Relaxed structures from a DFT study of AlCl3 adsorbed on bare AlN(10-10)

They can include metastable forms and reference structures, such as a clean host or a free molecule. Learned potentials proposed many of the starting structures, and made any amorphous part.

A slab (Al49Cl3N48), relaxed in r2SCAN+rVV10 with the first 48 atoms held:
100
Lattice="10.556 0 0 -4.6852 8.7729 0 0 0 30" pbc="T T F"
N 8.3 0.931 5.001
N 0.482 2.393 5
N 3.22 3.856 5
N 5.958 5.318 5
N -1.861 6.78 5
N 0.877 8.242 5
Al 1.306 0.851 5.201
Al 4.044 2.313 5.201
Al 6.782 3.775 5.202
Al -1.037 5.237 5.201
Al 1.701 6.699 5.201
Al 4.439 8.161 5.201
Al 6.656 0.716 5.763
N 3.024 0.928 5.84
Al -1.162 2.178 5.763
N 5.762 2.39 5.841
Al 1.576 3.64 5.763
N -2.057 3.853 5.841
Al 4.313 5.102 5.763
N 0.681 5.315 5.84
Al -3.505 6.564 5.763
N 3.419 6.777 5.84
Al -0.767 8.026 5.763
N -4.399 8.239 5.84
N 6.92 0.221 7.64
N -0.898 1.683 7.64
N 1.84 3.146 7.64
N 4.577 4.608 7.64
N -3.241 6.07 7.64
N -0.503 7.532 7.64
Al -0.009 0.019 7.68
Al 2.728 1.482 7.68
Al 5.466 2.944 7.681
Al -2.352 4.406 7.681
Al 0.386 5.868 7.68
Al 3.123 7.33 7.68
Al 5.277 0.003 8.512
N 1.644 0.218 8.535
Al 8.015 1.465 8.512
N 4.381 1.681 8.535
Al 0.197 2.927 8.512
N 7.119 3.143 8.536
Al 2.934 4.389 8.512
N -0.699 4.605 8.535
Al 5.673 5.851 8.512
N 2.038 6.067 8.535
Al -2.146 7.314 8.512
N 4.777 7.529 8.535
Al 1.381 0.735 10.348
N 8.28 0.935 10.313
N 0.49 2.412 10.314
Al 6.815 3.663 10.303
N 3.214 3.885 10.341
Al -0.962 5.147 10.303
N 5.949 5.345 10.328
N -1.879 6.802 10.328
Al 4.493 8.034 10.348
N 0.856 8.263 10.342
Al 4.113 2.204 10.364
Al 1.752 6.581 10.364
Al -1.157 2.168 11.143
N -2.051 3.842 11.079
Al 6.642 0.747 11.199
N 3.017 0.968 11.232
Al 1.558 3.669 11.198
Al 4.306 5.152 11.219
Al -3.54 6.63 11.21
N 3.39 6.804 11.232
Al -0.804 8.06 11.22
N -4.42 8.278 11.2
N 5.774 2.431 11.252
N 0.64 5.327 11.252
Al -2.357 4.414 12.763
N -0.879 1.646 12.962
N 4.601 4.601 13.043
N -3.232 6.053 13.016
N -0.511 7.508 13.044
N 6.939 0.232 13.061
Al 2.746 1.444 13.117
Al 5.5 2.945 13.125
N 1.822 3.136 13.058
Al 0.365 5.841 13.126
Al 3.145 7.295 13.118
Al -4.662 8.73 13.083
Al 5.208 0.114 13.682
Al 8.028 1.552 13.72
Al 0.119 2.965 13.712
Al 2.881 4.509 13.681
N 1.65 0.206 13.851
N 4.415 1.681 13.868
N 7.262 3.207 13.856
N -0.832 4.519 13.86
Al 5.63 5.943 13.879
N 2.019 6.039 13.868
Al -2.199 7.4 13.88
N 4.784 7.517 13.852
Al 8.273 4.266 15.197
Cl 6.116 5.005 15.965
Cl -1.693 6.472 15.964
Cl 9.171 2.55 16.266

A slab (Al49Cl3N48), relaxed in r2SCAN+rVV10 with the first 48 atoms held:
100
Lattice="10.556 0 0 -4.6852 8.7729 0 0 0 30" pbc="T T F"
N 8.3 0.931 5.001
N 0.482 2.393 5
N 3.22 3.856 5
N 5.958 5.318 5
N -1.861 6.78 5
N 0.877 8.242 5
Al 1.306 0.851 5.201
Al 4.044 2.313 5.201
Al 6.782 3.775 5.202
Al -1.037 5.237 5.201
Al 1.701 6.699 5.201
Al 4.439 8.161 5.201
Al 6.656 0.716 5.763
N 3.024 0.928 5.84
Al -1.162 2.178 5.763
N 5.762 2.39 5.841
Al 1.576 3.64 5.763
N -2.057 3.853 5.841
Al 4.313 5.102 5.763
N 0.681 5.315 5.84
Al -3.505 6.564 5.763
N 3.419 6.777 5.84
Al -0.767 8.026 5.763
N -4.399 8.239 5.84
N 6.92 0.221 7.64
N -0.898 1.683 7.64
N 1.84 3.146 7.64
N 4.577 4.608 7.64
N -3.241 6.07 7.64
N -0.503 7.532 7.64
Al -0.009 0.019 7.68
Al 2.728 1.482 7.68
Al 5.466 2.944 7.681
Al -2.352 4.406 7.681
Al 0.386 5.868 7.68
Al 3.123 7.33 7.68
Al 5.277 0.003 8.512
N 1.644 0.218 8.535
Al 8.015 1.465 8.512
N 4.381 1.681 8.535
Al 0.197 2.927 8.512
N 7.119 3.143 8.536
Al 2.934 4.389 8.512
N -0.699 4.605 8.535
Al 5.673 5.851 8.512
N 2.038 6.067 8.535
Al -2.146 7.314 8.512
N 4.777 7.529 8.535
Al 1.381 0.735 10.348
N 8.28 0.935 10.314
N 0.49 2.412 10.313
Al 6.814 3.663 10.303
N 3.213 3.885 10.342
Al -0.962 5.147 10.303
N 5.949 5.345 10.329
N -1.879 6.802 10.328
Al 4.493 8.034 10.348
N 0.856 8.263 10.341
Al 4.113 2.204 10.364
Al 1.752 6.581 10.364
Al -1.157 2.168 11.143
N -2.051 3.841 11.078
Al 6.642 0.747 11.199
N 3.017 0.968 11.233
Al 1.557 3.669 11.199
Al 4.306 5.152 11.22
Al -3.54 6.63 11.211
N 3.39 6.805 11.233
Al -0.805 8.06 11.22
N -4.42 8.278 11.2
N 5.774 2.431 11.252
N 0.64 5.327 11.252
Al -2.357 4.414 12.762
N -0.878 1.646 12.961
N 4.601 4.601 13.045
N -3.232 6.053 13.017
N -0.511 7.508 13.044
N 6.938 0.231 13.06
Al 2.746 1.445 13.119
Al 5.5 2.945 13.126
N 1.82 3.136 13.061
Al 0.365 5.84 13.125
Al 3.144 7.295 13.118
Al -4.662 8.73 13.083
Al 5.208 0.114 13.682
Al 8.028 1.551 13.717
Al 0.117 2.964 13.719
Al 2.881 4.509 13.682
N 1.65 0.205 13.852
N 4.415 1.681 13.868
N 7.264 3.206 13.857
N -0.833 4.52 13.857
Al 5.63 5.943 13.88
N 2.019 6.039 13.868
Al -2.198 7.399 13.881
N 4.783 7.517 13.852
Al -2.278 4.267 15.194
Cl 6.12 5.003 15.966
Cl -1.688 6.47 15.966
Cl -1.356 2.549 16.25

A slab (Al49Cl3N48), relaxed in r2SCAN+rVV10 with the first 48 atoms held:
100
Lattice="10.556 0 0 -4.6852 8.7729 0 0 0 30" pbc="T T F"
N 8.3 0.931 5.001
N 0.482 2.393 5
N 3.22 3.856 5
N 5.958 5.318 5
N -1.861 6.78 5
N 0.877 8.242 5
Al 1.306 0.851 5.201
Al 4.044 2.313 5.201
Al 6.782 3.775 5.202
Al -1.037 5.237 5.201
Al 1.701 6.699 5.201
Al 4.439 8.161 5.201
Al 6.656 0.716 5.763
N 3.024 0.928 5.84
Al -1.162 2.178 5.763
N 5.762 2.39 5.841
Al 1.576 3.64 5.763
N -2.057 3.853 5.841
Al 4.313 5.102 5.763
N 0.681 5.315 5.84
Al -3.505 6.564 5.763
N 3.419 6.777 5.84
Al -0.767 8.026 5.763
N -4.399 8.239 5.84
N 6.92 0.221 7.64
N -0.898 1.683 7.64
N 1.84 3.146 7.64
N 4.577 4.608 7.64
N -3.241 6.07 7.64
N -0.503 7.532 7.64
Al -0.009 0.019 7.68
Al 2.728 1.482 7.68
Al 5.466 2.944 7.681
Al -2.352 4.406 7.681
Al 0.386 5.868 7.68
Al 3.123 7.33 7.68
Al 5.277 0.003 8.512
N 1.644 0.218 8.535
Al 8.015 1.465 8.512
N 4.381 1.681 8.535
Al 0.197 2.927 8.512
N 7.119 3.143 8.536
Al 2.934 4.389 8.512
N -0.699 4.605 8.535
Al 5.673 5.851 8.512
N 2.038 6.067 8.535
Al -2.146 7.314 8.512
N 4.777 7.529 8.535
Al 1.345 0.735 10.313
N 8.299 0.959 10.321
Al 4.114 2.214 10.306
N 0.453 2.409 10.336
N 3.202 3.874 10.32
Al -0.991 5.116 10.348
N 5.955 5.342 10.345
Al 1.774 6.595 10.34
N -1.871 6.799 10.331
N 0.879 8.262 10.299
Al 6.836 3.652 10.371
Al 4.508 8.053 10.357
N 3.03 0.924 11.112
Al 6.637 0.753 11.174
Al 9.357 2.201 11.248
Al 1.527 3.707 11.153
N 8.476 3.872 11.239
Al 4.295 5.128 11.192
N 0.656 5.361 11.198
Al -3.507 6.606 11.218
N 3.423 6.792 11.212
Al -0.74 8.03 11.191
N 5.704 2.409 11.255
N -4.393 8.286 11.259
Al 2.733 1.482 12.806
N 6.934 0.217 12.915
N 1.841 3.127 12.959
N -0.449 7.549 13.023
Al 0.012 0.005 13.132
N 9.648 1.659 13.133
Al 5.454 2.877 13.146
Al 8.207 4.346 13.12
N 4.568 4.551 13.052
Al 0.398 5.852 13.073
N -3.207 6.074 13.072
Al 3.151 7.323 13.074
Al 0.143 3.056 13.737
Al 2.836 4.517 13.669
Al 5.616 5.939 13.682
N -0.691 4.607 13.85
N 2.044 6.072 13.823
Al -2.103 7.363 13.803
Al 5.372 0.023 13.882
N 1.755 0.27 13.868
Al 7.883 1.503 13.871
N 7.093 3.112 13.869
N 4.812 7.497 13.853
N 4.239 1.564 13.976
Al 2.873 1.014 15.193
Cl 6.68 0.373 15.785
Cl -1.382 7.808 16.135
Cl 1.864 2.599 16.25

A slab (Al49Cl3N48), relaxed in r2SCAN+rVV10 with the first 48 atoms held:
100
Lattice="10.556 0 0 -4.6852 8.7729 0 0 0 30" pbc="T T F"
N 8.3 0.931 5.001
N 0.482 2.393 5
N 3.22 3.856 5
N 5.958 5.318 5
N -1.861 6.78 5
N 0.877 8.242 5
Al 1.306 0.851 5.201
Al 4.044 2.313 5.201
Al 6.782 3.775 5.202
Al -1.037 5.237 5.201
Al 1.701 6.699 5.201
Al 4.439 8.161 5.201
Al 6.656 0.716 5.763
N 3.024 0.928 5.84
Al -1.162 2.178 5.763
N 5.762 2.39 5.841
Al 1.576 3.64 5.763
N -2.057 3.853 5.841
Al 4.313 5.102 5.763
N 0.681 5.315 5.84
Al -3.505 6.564 5.763
N 3.419 6.777 5.84
Al -0.767 8.026 5.763
N -4.399 8.239 5.84
N 6.92 0.221 7.64
N -0.898 1.683 7.64
N 1.84 3.146 7.64
N 4.577 4.608 7.64
N -3.241 6.07 7.64
N -0.503 7.532 7.64
Al -0.009 0.019 7.68
Al 2.728 1.482 7.68
Al 5.466 2.944 7.681
Al -2.352 4.406 7.681
Al 0.386 5.868 7.68
Al 3.123 7.33 7.68
Al 5.277 0.003 8.512
N 1.644 0.218 8.535
Al 8.015 1.465 8.512
N 4.381 1.681 8.535
Al 0.197 2.927 8.512
N 7.119 3.143 8.536
Al 2.934 4.389 8.512
N -0.699 4.605 8.535
Al 5.673 5.851 8.512
N 2.038 6.067 8.535
Al -2.146 7.314 8.512
N 4.777 7.529 8.535
Al 1.38 0.753 10.314
N 8.294 0.956 10.32
N 0.484 2.426 10.336
Al 6.827 3.656 10.341
N 3.198 3.871 10.319
Al -0.962 5.131 10.347
N 5.94 5.327 10.298
N -1.871 6.799 10.33
Al 4.482 8.047 10.306
N 0.858 8.258 10.346
Al 4.095 2.194 10.358
Al 1.773 6.586 10.37
N 6.156 8.231 11.113
Al 6.646 0.744 11.193
Al -1.191 2.254 11.153
N 5.746 2.394 11.211
Al 1.578 3.684 11.246
N -2.081 3.898 11.197
Al 4.292 5.138 11.172
N 0.677 5.344 11.238
Al 7.033 6.544 11.19
Al -0.802 8.051 11.218
N 2.981 0.948 11.26
N 3.434 6.834 11.253
Al 10.543 0.013 12.809
N 4.572 4.59 12.911
N -0.884 1.671 12.961
N 7.271 6.033 13.02
N 6.973 0.197 13.054
Al 2.727 1.453 13.135
Al 5.456 2.914 13.073
N 1.867 3.14 13.13
Al 8.208 4.386 13.072
Al 0.433 5.833 13.118
Al 3.186 7.301 13.144
N -0.527 7.506 13.072
Al 5.236 0.097 13.684
Al 7.964 1.617 13.676
Al 0.12 3.048 13.724
N 7.111 3.141 13.823
N -0.707 4.6 13.848
Al -2.212 7.304 13.806
N 1.535 0.153 13.877
N 4.387 1.631 13.854
Al 2.978 4.519 13.872
Al 5.603 5.779 13.876
N 2.078 6.07 13.867
N 4.951 7.574 13.97
Al -4.396 8.397 15.196
Cl 4.573 4.883 15.78
Cl -2.984 6.933 16.128
Cl -0.521 1.292 16.284
